Relaxed crystal structures

CrSF (Pmmn), relaxed in r2SCAN+rVV10:
{"group": "Pmmn", "origin": 2, "cell": {"a": 3.213, "b": 4.755, "c": 6.017}, "sites": [["Cr", "2a", 0.25, 0.25, 0.174], ["S", "2b", 0.25, 0.75, 0.1122], ["F", "2b", 0.25, 0.75, 0.6298]]}

CrOF (Pmmn), relaxed in r2SCAN+rVV10:
{"group": "Pmmn", "origin": 2, "cell": {"a": 2.988, "b": 3.871, "c": 5.537}, "sites": [["Cr", "2a", 0.25, 0.25, 0.1551], ["O", "2b", 0.25, 0.75, 0.0819], ["F", "2b", 0.25, 0.75, 0.6218]]}
